Relaxed structures from a DFT study of Hf on C's site at the coherent twin boundary on (111) in C (Fd-3m)

They can include metastable forms and reference structures, such as a clean host or a free molecule. Learned potentials proposed many of the starting structures, and made any amorphous part.

A guest at one site (C431Hf), relaxed in r2SCAN:
432
Lattice="7.5515 -4.3599 0 0 8.7197 0 0 0 37.0507" pbc="T T T"
C 3.791 -2.188 1.517
C 6.283 -2.116 1.535
Hf 0.001 0 1.467
C 2.578 -0.023 1.535
C 5.035 0 1.52
C 6.243 2.139 1.535
C 1.269 2.244 1.535
C 3.762 2.171 1.517
C 4.974 4.337 1.535
C 0.001 4.376 1.517
C 2.518 4.36 1.52
C 1.309 6.499 1.535
C 5.035 -2.907 2.046
C 3.823 -0.733 2.034
C 6.276 -0.683 2.034
C 5.006 1.416 2.034
C 2.517 1.453 2.046
C 3.729 3.626 2.034
C 1.277 3.677 2.034
C 0.001 5.814 2.046
C 2.547 5.776 2.034
C 1.544 -0.891 2.169
C 0.001 1.782 2.169
C 6.009 3.469 2.169
C 5.033 -2.906 3.593
C 1.31 -0.756 3.636
C 3.789 -0.732 3.6
C 6.291 -0.713 3.6
C 5.024 1.444 3.6
C 0.001 1.512 3.636
C 2.52 1.454 3.593
C 1.261 3.647 3.6
C 3.763 3.628 3.6
C 6.242 3.603 3.636
C 0.001 5.811 3.593
C 2.529 5.804 3.6
C 6.284 -3.628 4.112
C 5.04 -1.451 4.112
C 1.269 0.732 4.112
C 3.776 0.721 4.112
C 6.289 0.729 4.112
C 2.513 2.909 4.112
C 1.264 5.089 4.112
C 3.777 5.081 4.112
C 0.001 7.255 4.112
C 2.546 -1.47 4.156
C 0.001 2.939 4.156
C 5.007 2.89 4.156
C 6.291 -3.632 5.654
C 2.535 -1.464 5.676
C 5.038 -1.454 5.657
C 1.261 0.728 5.654
C 3.774 0.724 5.657
C 6.292 0.73 5.657
C 0.001 2.927 5.676
C 2.514 2.906 5.657
C 5.017 2.896 5.676
C 1.26 5.09 5.657
C 3.778 5.084 5.657
C 0.001 7.264 5.654
C 3.785 -2.185 6.181
C 6.294 -2.176 6.173
C 0.001 0 6.163
C 2.521 -0.003 6.173
C 5.035 0 6.169
C 1.258 2.184 6.173
C 3.768 2.175 6.181
C 6.29 2.178 6.173
C 0.001 4.37 6.181
C 2.518 4.36 6.169
C 5.032 4.357 6.173
C 1.263 6.538 6.173
C 3.782 -2.183 7.713
C 6.293 -2.18 7.709
C 0.001 0 7.704
C 2.518 0 7.709
C 5.035 0 7.708
C 1.259 2.18 7.709
C 3.771 2.177 7.713
C 6.293 2.18 7.709
C 0.001 4.366 7.713
C 2.518 4.36 7.708
C 5.035 4.36 7.709
C 1.259 6.539 7.709
C 5.037 -2.908 8.229
C 1.259 -0.727 8.223
C 3.777 -0.728 8.225
C 6.294 -0.725 8.225
C 0.001 1.453 8.223
C 2.516 1.452 8.229
C 5.034 1.453 8.225
C 1.259 3.634 8.225
C 3.775 3.632 8.225
C 6.293 3.633 8.223
C 0.001 5.815 8.229
C 2.519 5.812 8.225
C 5.036 -2.907 9.788
C 1.259 -0.727 9.786
C 3.777 -0.727 9.787
C 6.293 -0.727 9.787
C 0.001 1.453 9.786
C 2.517 1.453 9.788
C 5.035 1.453 9.787
C 1.259 3.633 9.787
C 3.776 3.633 9.787
C 6.294 3.633 9.786
C 0.001 5.814 9.788
C 2.518 5.813 9.787
C 3.777 -2.18 10.303
C 6.294 -2.18 10.303
C 0.001 0 10.302
C 2.517 0 10.303
C 5.035 0 10.303
C 1.259 2.18 10.303
C 3.776 2.18 10.303
C 6.293 2.18 10.303
C 0.001 4.36 10.303
C 2.518 4.36 10.303
C 5.035 4.359 10.303
C 1.259 6.54 10.303
C 3.776 -2.18 11.839
C 6.294 -2.18 11.839
C 0.001 0 11.839
C 2.518 0 11.839
C 5.035 0 11.839
C 1.259 2.18 11.839
C 3.776 2.18 11.839
C 6.293 2.18 11.839
C 0.001 4.36 11.839
C 2.518 4.36 11.839
C 5.035 4.359 11.839
C 1.259 6.54 11.839
C 6.294 -3.633 12.351
C 2.518 -1.453 12.352
C 5.035 -1.453 12.351
C 1.259 0.726 12.351
C 3.776 0.726 12.351
C 6.293 0.727 12.351
C 0.001 2.906 12.352
C 2.518 2.906 12.351
C 5.035 2.906 12.352
C 1.259 5.086 12.351
C 3.776 5.086 12.351
C 0.001 7.266 12.351
C 6.293 -3.633 13.889
C 2.518 -1.453 13.889
C 5.035 -1.453 13.889
C 1.259 0.726 13.889
C 3.776 0.726 13.889
C 6.293 0.727 13.889
C 0.001 2.906 13.889
C 2.518 2.906 13.889
C 5.035 2.906 13.889
C 1.259 5.086 13.889
C 3.776 5.086 13.889
C 0.001 7.266 13.889
C 5.035 -2.907 14.401
C 1.259 -0.727 14.401
C 3.776 -0.727 14.401
C 6.293 -0.727 14.401
C 0.001 1.453 14.401
C 2.518 1.453 14.401
C 5.035 1.453 14.401
C 1.259 3.633 14.401
C 3.776 3.633 14.401
C 6.293 3.633 14.401
C 0.001 5.813 14.401
C 2.518 5.813 14.401
C 5.035 -2.907 15.938
C 1.259 -0.727 15.938
C 3.776 -0.727 15.938
C 6.293 -0.727 15.938
C 0.001 1.453 15.938
C 2.518 1.453 15.938
C 5.035 1.453 15.938
C 1.259 3.633 15.938
C 3.776 3.633 15.938
C 6.293 3.633 15.938
C 0.001 5.813 15.938
C 2.518 5.813 15.938
C 3.776 -2.18 16.451
C 6.293 -2.18 16.451
C 0.001 0 16.451
C 2.518 0 16.451
C 5.035 0 16.451
C 1.259 2.18 16.451
C 3.776 2.18 16.451
C 6.293 2.18 16.451
C 0.001 4.36 16.451
C 2.518 4.36 16.451
C 5.035 4.36 16.451
C 1.259 6.54 16.451
C 3.776 -2.18 17.988
C 6.293 -2.18 17.988
C 0.001 0 17.988
C 2.518 0 17.988
C 5.035 0 17.988
C 1.259 2.18 17.988
C 3.776 2.18 17.988
C 6.293 2.18 17.988
C 0.001 4.36 17.988
C 2.518 4.36 17.988
C 5.035 4.36 17.988
C 1.259 6.54 17.988
C 6.293 -3.633 18.5
C 2.518 -1.453 18.5
C 5.035 -1.453 18.5
C 1.259 0.726 18.5
C 3.776 0.726 18.5
C 6.293 0.726 18.5
C 0.001 2.906 18.5
C 2.518 2.906 18.5
C 5.035 2.906 18.5
C 1.259 5.086 18.5
C 3.776 5.086 18.5
C 0.001 7.266 18.5
C 6.293 -3.633 20.038
C 2.518 -1.453 20.038
C 5.035 -1.453 20.038
C 1.259 0.726 20.038
C 3.776 0.726 20.038
C 6.293 0.726 20.038
C 0.001 2.906 20.038
C 2.518 2.906 20.038
C 5.035 2.906 20.038
C 1.259 5.086 20.038
C 3.776 5.086 20.038
C 0.001 7.266 20.038
C 5.035 -2.907 20.55
C 1.259 -0.727 20.55
C 3.776 -0.727 20.55
C 6.293 -0.727 20.55
C 0.001 1.453 20.55
C 2.518 1.453 20.55
C 5.035 1.453 20.55
C 1.259 3.633 20.55
C 3.776 3.633 20.55
C 6.293 3.633 20.55
C 0.001 5.813 20.55
C 2.518 5.813 20.55
C 5.035 -2.907 22.087
C 1.259 -0.727 22.087
C 3.776 -0.727 22.087
C 6.293 -0.727 22.087
C 0.001 1.453 22.087
C 2.518 1.453 22.087
C 5.035 1.453 22.087
C 1.259 3.633 22.087
C 3.776 3.633 22.087
C 6.293 3.633 22.087
C 0.001 5.813 22.087
C 2.518 5.813 22.087
C 3.776 -2.18 22.6
C 6.293 -2.18 22.6
C 0.001 0 22.6
C 2.518 0 22.6
C 5.035 0 22.6
C 1.259 2.18 22.6
C 3.776 2.18 22.6
C 6.293 2.18 22.6
C 0.001 4.36 22.6
C 2.518 4.36 22.6
C 5.035 4.36 22.6
C 1.259 6.54 22.6
C 3.776 -2.18 24.137
C 6.293 -2.18 24.137
C 0.001 0 24.137
C 2.518 0 24.137
C 5.035 0 24.137
C 1.259 2.18 24.137
C 3.776 2.18 24.137
C 6.293 2.18 24.137
C 0.001 4.36 24.137
C 2.518 4.36 24.137
C 5.035 4.36 24.137
C 1.259 6.54 24.137
C 6.293 -3.633 24.649
C 2.518 -1.453 24.649
C 5.035 -1.453 24.649
C 1.259 0.726 24.649
C 3.776 0.726 24.649
C 6.293 0.726 24.649
C 0.001 2.906 24.649
C 2.518 2.906 24.649
C 5.035 2.906 24.649
C 1.259 5.086 24.649
C 3.776 5.086 24.649
C 0.001 7.266 24.649
C 6.293 -3.633 26.185
C 2.518 -1.453 26.185
C 5.035 -1.453 26.185
C 1.259 0.726 26.185
C 3.776 0.727 26.185
C 6.293 0.726 26.185
C 0.001 2.906 26.185
C 2.518 2.906 26.185
C 5.035 2.906 26.185
C 1.259 5.086 26.185
C 3.776 5.086 26.185
C 0.001 7.266 26.185
C 5.035 -2.907 26.701
C 1.259 -0.727 26.701
C 3.776 -0.727 26.701
C 6.293 -0.727 26.701
C 0.001 1.453 26.701
C 2.518 1.453 26.701
C 5.035 1.453 26.701
C 1.259 3.633 26.701
C 3.776 3.633 26.701
C 6.294 3.633 26.701
C 0.001 5.813 26.701
C 2.518 5.813 26.701
C 5.035 -2.907 28.263
C 1.259 -0.727 28.263
C 3.776 -0.727 28.262
C 6.293 -0.727 28.262
C 0.001 1.453 28.263
C 2.518 1.453 28.263
C 5.035 1.453 28.262
C 1.259 3.633 28.262
C 3.776 3.633 28.262
C 6.294 3.633 28.263
C 0.001 5.813 28.263
C 2.517 5.813 28.262
C 6.293 -3.633 28.779
C 2.517 -1.453 28.778
C 5.034 -1.453 28.779
C 1.259 0.727 28.779
C 3.777 0.727 28.779
C 6.293 0.726 28.779
C 0.001 2.906 28.778
C 2.518 2.907 28.779
C 5.035 2.907 28.778
C 1.259 5.086 28.779
C 3.776 5.087 28.779
C 0.001 7.266 28.779
C 6.293 -3.633 30.316
C 2.517 -1.453 30.313
C 5.034 -1.453 30.315
C 1.26 0.727 30.316
C 3.777 0.727 30.315
C 6.293 0.725 30.315
C 0.001 2.906 30.313
C 2.519 2.907 30.315
C 5.036 2.907 30.313
C 1.259 5.085 30.315
C 3.775 5.087 30.315
C 0.001 7.266 30.316
C 3.773 -2.178 30.826
C 6.292 -2.179 30.827
C 0.001 0 30.829
C 2.519 0 30.827
C 5.035 0 30.829
C 1.26 2.181 30.827
C 3.779 2.181 30.826
C 6.293 2.178 30.827
C 0.001 4.356 30.826
C 2.518 4.36 30.829
C 5.033 4.36 30.827
C 1.26 6.538 30.827
C 3.772 -2.178 32.362
C 6.291 -2.178 32.364
C 0.001 0 32.367
C 2.521 0.001 32.364
C 5.035 0 32.369
C 1.262 2.182 32.364
C 3.781 2.182 32.362
C 6.293 2.176 32.364
C 0.001 4.355 32.362
C 2.518 4.36 32.369
C 5.031 4.361 32.364
C 1.26 6.536 32.364
C 5.025 -2.901 32.869
C 1.263 -0.729 32.874
C 3.776 -0.726 32.882
C 6.293 -0.727 32.882
C 0.001 1.458 32.874
C 2.528 1.459 32.869
C 5.036 1.453 32.882
C 1.26 3.633 32.882
C 3.776 3.634 32.882
C 6.289 3.631 32.874
C 0.001 5.801 32.869
C 2.517 5.812 32.882
C 5.019 -2.898 34.399
C 1.268 -0.732 34.406
C 3.777 -0.726 34.427
C 6.292 -0.727 34.427
C 0.001 1.463 34.406
C 2.533 1.462 34.399
C 5.035 1.452 34.427
C 1.261 3.633 34.427
C 3.775 3.634 34.427
C 6.285 3.628 34.406
C 0.001 5.795 34.399
C 2.517 5.811 34.427
C 6.26 -3.614 34.89
C 2.521 -1.456 34.939
C 5.033 -1.452 34.939
C 1.292 0.746 34.89
C 3.778 0.727 34.939
C 6.293 0.724 34.939
C 0.001 2.911 34.939
C 2.52 2.908 34.939
C 5.031 2.904 34.939
C 1.259 5.084 34.939
C 3.774 5.087 34.939
C 0.001 7.228 34.89
C 6.276 -3.623 36.409
C 1.277 0.737 36.409
C 0.001 7.246 36.409
C 2.525 -1.458 36.491
C 5.037 -1.453 36.492
C 3.775 0.724 36.492
C 6.292 0.729 36.492
C 0.001 2.915 36.491
C 2.515 2.906 36.492
C 5.028 2.902 36.491
C 1.26 5.088 36.492
C 3.777 5.084 36.492
C 0.001 0 36.611
C 3.785 -2.185 37.013
C 6.3 -2.171 37.004
C 2.522 -0.011 37.004
C 5.035 0 37.011
C 1.252 2.189 37.004
C 3.768 2.175 37.013
C 6.282 2.181 37.004
C 5.031 4.349 37.004
C 0.001 4.37 37.013
C 2.518 4.36 37.011
C 1.27 6.541 37.004

A guest at one site (C431Hf), relaxed in r2SCAN:
432
Lattice="7.5515 -4.3599 0 0 8.7197 0 0 0 37.0507" pbc="T T T"
Hf 0 0 0.018
C 3.767 -2.175 1.522
C 6.282 -2.182 1.532
C 2.522 0.01 1.532
C 5.035 0 1.524
C 1.27 2.178 1.532
C 3.785 2.185 1.522
C 6.3 2.171 1.532
C 0 4.35 1.522
C 2.518 4.36 1.524
C 5.031 4.37 1.532
C 1.252 6.531 1.532
C 0 0 1.925
C 5.028 -2.902 2.045
C 3.775 -0.725 2.044
C 6.292 -0.729 2.044
C 2.525 1.457 2.045
C 5.037 1.453 2.044
C 1.26 3.631 2.044
C 3.777 3.635 2.044
C 0 5.805 2.045
C 2.515 5.813 2.044
C 1.277 -0.737 2.127
C 0 1.474 2.127
C 6.276 3.623 2.127
C 5.031 -2.904 3.597
C 1.292 -0.746 3.646
C 3.778 -0.728 3.597
C 6.293 -0.724 3.597
C 0 1.492 3.646
C 2.521 1.455 3.597
C 5.033 1.452 3.597
C 1.259 3.636 3.597
C 3.774 3.632 3.597
C 6.26 3.614 3.646
C 0 5.809 3.597
C 2.519 5.812 3.597
C 6.285 -3.628 4.129
C 2.533 -1.462 4.137
C 5.035 -1.452 4.109
C 1.268 0.732 4.129
C 3.777 0.725 4.109
C 6.292 0.726 4.109
C 0 2.925 4.137
C 2.517 2.908 4.109
C 5.019 2.898 4.137
C 1.261 5.086 4.109
C 3.775 5.085 4.109
C 0 7.256 4.129
C 6.289 -3.631 5.661
C 2.528 -1.459 5.667
C 5.035 -1.453 5.654
C 1.263 0.729 5.661
C 3.776 0.726 5.654
C 6.293 0.727 5.654
C 0 2.918 5.667
C 2.517 2.907 5.654
C 5.025 2.901 5.667
C 1.26 5.087 5.654
C 3.776 5.086 5.654
C 0 7.262 5.661
C 3.781 -2.182 6.174
C 6.293 -2.176 6.172
C 0 0 6.169
C 2.521 -0.001 6.172
C 5.035 0 6.167
C 1.26 2.184 6.172
C 3.772 2.177 6.174
C 6.29 2.178 6.172
C 0 4.365 6.174
C 2.518 4.36 6.167
C 5.031 4.359 6.172
C 1.262 6.537 6.172
C 3.779 -2.182 7.709
C 6.293 -2.178 7.708
C 0 0 7.706
C 2.519 0 7.708
C 5.035 0 7.706
C 1.259 2.181 7.708
C 3.773 2.178 7.709
C 6.292 2.179 7.708
C 0 4.363 7.709
C 2.518 4.36 7.706
C 5.033 4.36 7.708
C 1.26 6.539 7.708
C 5.035 -2.907 8.225
C 1.26 -0.727 8.222
C 3.777 -0.727 8.223
C 6.293 -0.725 8.223
C 0 1.454 8.222
C 2.517 1.453 8.225
C 5.034 1.453 8.223
C 1.259 3.635 8.223
C 3.775 3.633 8.223
C 6.293 3.633 8.222
C 0 5.814 8.225
C 2.519 5.813 8.223
C 5.035 -2.907 9.786
C 1.259 -0.727 9.784
C 3.777 -0.727 9.785
C 6.293 -0.726 9.785
C 0 1.453 9.784
C 2.517 1.453 9.786
C 5.034 1.453 9.785
C 1.259 3.634 9.785
C 3.776 3.633 9.785
C 6.293 3.633 9.784
C 0 5.814 9.786
C 2.518 5.813 9.785
C 3.776 -2.18 10.301
C 6.294 -2.18 10.301
C 0 0 10.3
C 2.518 0 10.301
C 5.035 0 10.301
C 1.259 2.18 10.301
C 3.776 2.18 10.301
C 6.293 2.18 10.301
C 0 4.36 10.301
C 2.518 4.36 10.301
C 5.035 4.36 10.301
C 1.259 6.54 10.301
C 3.776 -2.18 11.837
C 6.293 -2.18 11.837
C 0 0 11.836
C 2.518 0 11.837
C 5.035 0 11.837
C 1.259 2.18 11.837
C 3.776 2.18 11.837
C 6.293 2.18 11.837
C 0 4.36 11.837
C 2.518 4.36 11.837
C 5.035 4.36 11.837
C 1.259 6.54 11.837
C 6.293 -3.633 12.349
C 2.518 -1.453 12.349
C 5.035 -1.453 12.349
C 1.259 0.727 12.349
C 3.776 0.727 12.349
C 6.293 0.727 12.349
C 0 2.907 12.349
C 2.518 2.907 12.349
C 5.035 2.907 12.349
C 1.259 5.087 12.349
C 3.776 5.086 12.349
C 0 7.266 12.349
C 6.293 -3.633 13.886
C 2.518 -1.453 13.887
C 5.035 -1.453 13.887
C 1.259 0.727 13.886
C 3.776 0.727 13.887
C 6.293 0.727 13.887
C 0 2.907 13.887
C 2.518 2.907 13.887
C 5.035 2.907 13.887
C 1.259 5.087 13.887
C 3.776 5.086 13.887
C 0 7.266 13.886
C 5.035 -2.907 14.399
C 1.259 -0.727 14.399
C 3.776 -0.727 14.399
C 6.293 -0.727 14.399
C 0 1.453 14.399
C 2.518 1.453 14.399
C 5.035 1.453 14.399
C 1.259 3.633 14.399
C 3.776 3.633 14.399
C 6.293 3.633 14.399
C 0 5.813 14.399
C 2.518 5.813 14.399
C 5.035 -2.907 15.936
C 1.259 -0.727 15.936
C 3.776 -0.727 15.936
C 6.293 -0.727 15.936
C 0 1.453 15.936
C 2.518 1.453 15.936
C 5.035 1.453 15.936
C 1.259 3.633 15.936
C 3.776 3.633 15.936
C 6.293 3.633 15.936
C 0 5.813 15.936
C 2.518 5.813 15.936
C 3.776 -2.18 16.448
C 6.293 -2.18 16.448
C 0 0 16.448
C 2.518 0 16.448
C 5.035 0 16.448
C 1.259 2.18 16.448
C 3.776 2.18 16.448
C 6.293 2.18 16.448
C 0 4.36 16.448
C 2.518 4.36 16.448
C 5.035 4.36 16.448
C 1.259 6.54 16.448
C 3.776 -2.18 17.986
C 6.293 -2.18 17.986
C 0 0 17.986
C 2.518 0 17.986
C 5.035 0 17.986
C 1.259 2.18 17.986
C 3.776 2.18 17.986
C 6.293 2.18 17.986
C 0 4.36 17.986
C 2.518 4.36 17.986
C 5.035 4.36 17.986
C 1.259 6.54 17.986
C 6.293 -3.633 18.498
C 2.518 -1.453 18.498
C 5.035 -1.453 18.498
C 1.259 0.727 18.498
C 3.776 0.727 18.498
C 6.293 0.727 18.498
C 0 2.907 18.498
C 2.518 2.907 18.498
C 5.035 2.907 18.498
C 1.259 5.087 18.498
C 3.776 5.087 18.498
C 0 7.266 18.498
C 6.293 -3.633 20.035
C 2.518 -1.453 20.035
C 5.035 -1.453 20.035
C 1.259 0.727 20.035
C 3.776 0.727 20.035
C 6.293 0.727 20.035
C 0 2.907 20.035
C 2.518 2.907 20.035
C 5.035 2.907 20.035
C 1.259 5.087 20.035
C 3.776 5.087 20.035
C 0 7.266 20.035
C 5.035 -2.907 20.548
C 1.259 -0.727 20.548
C 3.776 -0.727 20.548
C 6.293 -0.727 20.548
C 0 1.453 20.548
C 2.518 1.453 20.548
C 5.035 1.453 20.548
C 1.259 3.633 20.548
C 3.776 3.633 20.548
C 6.293 3.633 20.548
C 0 5.813 20.548
C 2.518 5.813 20.548
C 5.035 -2.907 22.085
C 1.259 -0.727 22.085
C 3.776 -0.727 22.085
C 6.293 -0.727 22.085
C 0 1.453 22.085
C 2.518 1.453 22.085
C 5.035 1.453 22.085
C 1.259 3.633 22.085
C 3.776 3.633 22.085
C 6.293 3.633 22.085
C 0 5.813 22.085
C 2.518 5.813 22.085
C 3.776 -2.18 22.597
C 6.293 -2.18 22.597
C 0 0 22.597
C 2.518 0 22.597
C 5.035 0 22.597
C 1.259 2.18 22.597
C 3.776 2.18 22.597
C 6.293 2.18 22.597
C 0 4.36 22.597
C 2.518 4.36 22.597
C 5.035 4.36 22.597
C 1.259 6.54 22.597
C 3.776 -2.18 24.135
C 6.293 -2.18 24.135
C 0 0 24.135
C 2.518 0 24.135
C 5.035 0 24.135
C 1.259 2.18 24.135
C 3.776 2.18 24.135
C 6.293 2.18 24.135
C 0 4.36 24.135
C 2.518 4.36 24.135
C 5.035 4.36 24.135
C 1.259 6.54 24.135
C 6.293 -3.633 24.647
C 2.518 -1.453 24.647
C 5.035 -1.453 24.647
C 1.259 0.727 24.647
C 3.776 0.727 24.647
C 6.293 0.727 24.647
C 0 2.907 24.647
C 2.518 2.907 24.647
C 5.035 2.907 24.647
C 1.259 5.087 24.647
C 3.776 5.087 24.647
C 0 7.266 24.647
C 6.293 -3.633 26.183
C 2.517 -1.453 26.183
C 5.035 -1.453 26.183
C 1.259 0.727 26.183
C 3.776 0.727 26.183
C 6.293 0.727 26.183
C 0 2.906 26.183
C 2.518 2.907 26.183
C 5.035 2.907 26.183
C 1.259 5.087 26.183
C 3.776 5.087 26.183
C 0 7.266 26.183
C 5.035 -2.907 26.699
C 1.259 -0.726 26.699
C 3.776 -0.727 26.699
C 6.293 -0.727 26.699
C 0 1.453 26.699
C 2.518 1.453 26.699
C 5.035 1.453 26.699
C 1.259 3.633 26.699
C 3.776 3.633 26.699
C 6.294 3.633 26.699
C 0 5.813 26.699
C 2.517 5.813 26.699
C 5.035 -2.907 28.261
C 1.259 -0.726 28.26
C 3.776 -0.726 28.26
C 6.293 -0.727 28.26
C 0 1.453 28.26
C 2.518 1.453 28.261
C 5.035 1.453 28.26
C 1.259 3.633 28.26
C 3.776 3.633 28.26
C 6.294 3.633 28.26
C 0 5.813 28.261
C 2.517 5.813 28.26
C 6.294 -3.633 28.777
C 2.516 -1.453 28.775
C 5.034 -1.453 28.777
C 1.259 0.726 28.777
C 3.777 0.727 28.777
C 6.293 0.726 28.777
C 0 2.905 28.775
C 2.518 2.907 28.777
C 5.036 2.907 28.775
C 1.259 5.086 28.777
C 3.776 5.087 28.777
C 0 7.267 28.777
C 6.293 -3.633 30.315
C 2.516 -1.452 30.309
C 5.034 -1.453 30.313
C 1.259 0.727 30.315
C 3.777 0.727 30.313
C 6.293 0.725 30.313
C 0 2.904 30.309
C 2.519 2.907 30.313
C 5.037 2.908 30.309
C 1.259 5.085 30.313
C 3.775 5.087 30.313
C 0 7.266 30.315
C 3.771 -2.177 30.821
C 6.293 -2.18 30.825
C 0 0 30.83
C 2.518 0 30.825
C 5.035 0 30.827
C 1.259 2.18 30.825
C 3.781 2.183 30.821
C 6.293 2.18 30.825
C 0 4.354 30.821
C 2.518 4.36 30.827
C 5.034 4.36 30.825
C 1.259 6.54 30.825
C 3.767 -2.175 32.355
C 6.29 -2.179 32.363
C 0 0 32.373
C 2.521 0.003 32.363
C 5.035 0 32.367
C 1.263 2.181 32.363
C 3.785 2.185 32.355
C 6.294 2.176 32.363
C 0 4.35 32.355
C 2.518 4.36 32.367
C 5.032 4.362 32.363
C 1.258 6.536 32.363
C 5.017 -2.896 32.859
C 1.261 -0.728 32.882
C 3.774 -0.724 32.878
C 6.292 -0.73 32.878
C 0 1.456 32.882
C 2.535 1.464 32.859
C 5.038 1.454 32.878
C 1.26 3.63 32.878
C 3.778 3.636 32.878
C 6.291 3.632 32.882
C 0 5.793 32.859
C 2.514 5.814 32.878
C 5.007 -2.89 34.38
C 1.268 -0.732 34.423
C 3.776 -0.721 34.424
C 6.289 -0.73 34.424
C 0 1.464 34.423
C 2.546 1.47 34.38
C 5.04 1.451 34.424
C 1.264 3.63 34.424
C 3.776 3.639 34.424
C 6.284 3.628 34.423
C 0 5.781 34.38
C 2.513 5.811 34.424
C 6.242 -3.604 34.9
C 2.52 -1.454 34.942
C 5.024 -1.444 34.936
C 3.789 0.732 34.936
C 6.291 0.713 34.936
C 1.31 0.756 34.9
C 0 2.909 34.942
C 2.528 2.916 34.936
C 5.033 2.905 34.942
C 1.261 5.073 34.936
C 3.763 5.091 34.936
C 0 7.207 34.9
C 6.009 -3.469 36.366
C 1.543 0.891 36.366
C 0 6.938 36.366
C 2.517 -1.453 36.49
C 5.005 -1.416 36.502
C 3.823 0.733 36.502
C 6.276 0.683 36.502
C 0 2.906 36.49
C 2.547 2.944 36.502
C 5.035 2.907 36.49
C 1.277 5.042 36.502
C 3.729 5.093 36.502
C 3.762 -2.172 37.018
C 6.243 -2.139 37.001
C 2.578 0.023 37.001
C 5.035 0 37.016
C 6.283 2.116 37.001
C 1.309 2.221 37.001
C 3.791 2.188 37.018
C 0 4.343 37.018
C 2.518 4.36 37.016
C 4.974 4.383 37.001
C 1.269 6.476 37.001
